Relaxed structures: GaSb/In0.6875Al0.3125As0.875Sb0.125 on In0.75Al0.25As(001)

Each layer is strained to the substrate's lattice, and an alloy is one quasirandom cell.

A superlattice of the two layers (Al6As21Ga24In18Sb27), relaxed in r2SCAN:
96
Lattice="8.4584 0 0 0 8.4584 0 0 0 36.7925" pbc="T T T"
Ga 0.007 4.23 0.785
Ga 4.239 4.217 0.832
Ga 0.03 8.454 0.788
Ga 4.213 0.009 0.858
Sb 6.368 -0.001 2.349
Sb 2.103 0.002 2.391
Sb 2.11 4.224 2.358
Sb 6.364 4.227 2.36
Ga 2.109 2.122 3.919
Ga 6.359 2.11 3.904
Ga 2.114 6.334 3.912
Ga 6.355 6.346 3.902
Sb 0.001 2.115 5.469
Sb 4.237 2.115 5.452
Sb 0.003 6.341 5.461
Sb 4.236 6.341 5.452
Ga 0.001 4.23 7.01
Ga 4.233 4.228 7.006
Ga 0.003 8.455 7.008
Ga 4.232 8.457 7.003
Sb 2.114 4.229 8.557
Sb 6.348 4.229 8.554
Sb 2.116 8.457 8.555
Sb 6.346 8.457 8.554
Ga 2.107 2.113 10.106
Ga 6.35 2.116 10.1
Ga 2.109 6.344 10.109
Ga 6.348 6.341 10.102
Sb 4.232 2.12 11.636
Sb 4.232 6.338 11.641
Sb 8.453 2.111 11.664
Sb 8.453 6.346 11.664
Ga 4.242 0.002 13.168
Ga 8.438 -0.001 13.226
Ga 4.225 4.227 13.192
Ga 8.455 4.228 13.213
Sb 2.139 8.458 14.713
Sb 6.31 0.001 14.773
Sb 2.121 4.228 14.75
Sb 6.328 4.226 14.75
Ga 2.139 2.092 16.276
Ga 6.304 2.125 16.323
Ga 6.303 6.331 16.314
Ga 2.139 6.364 16.276
Sb 0.012 2.08 17.776
Sb 0.007 6.377 17.772
Sb 4.199 2.16 17.899
Sb 4.202 6.299 17.893
In 0.102 4.231 19.479
Al 4.108 4.233 19.518
In 8.443 8.456 19.596
In 4.233 8.456 19.657
As 2.192 4.24 21.039
Sb 6.268 4.227 21.016
As 6.372 0.002 21.192
As 2.078 8.45 21.158
In 2.101 2.148 22.639
In 2.086 6.312 22.672
In 6.37 2.087 22.762
In 6.385 6.371 22.754
As 4.193 2.108 24.197
As 4.213 6.352 24.188
As 0.047 2.221 24.29
As 0.026 6.247 24.332
Al 0.024 4.214 25.748
In 4.2 4.238 25.708
In 4.191 8.45 25.717
In 0.035 0.024 25.77
As 6.42 4.149 27.125
As 6.309 0.081 27.243
As 2.031 4.248 27.225
As 2.147 8.442 27.335
Al 2.199 2.137 28.556
Al 6.234 2.155 28.562
Al 2.114 6.326 28.635
In 6.343 6.305 28.657
Sb 8.454 2.1 29.978
As 4.204 2.217 29.999
As 0.117 6.366 30.05
As 4.11 6.251 30.083
In 4.208 0.018 31.538
Al 4.117 4.218 31.478
In 0.122 4.299 31.619
In 0.017 8.396 31.689
As 2.266 4.224 33.095
Sb 6.227 4.246 33.053
As 6.303 8.436 33.14
As 2.158 0 33.173
In 2.153 2.129 34.688
In 6.334 2.051 34.727
In 2.181 6.325 34.685
In 6.304 6.401 34.77
As 0.023 2.111 36.24
As 0.032 6.343 36.228
As 4.231 2.1 36.299
As 4.217 6.355 36.338
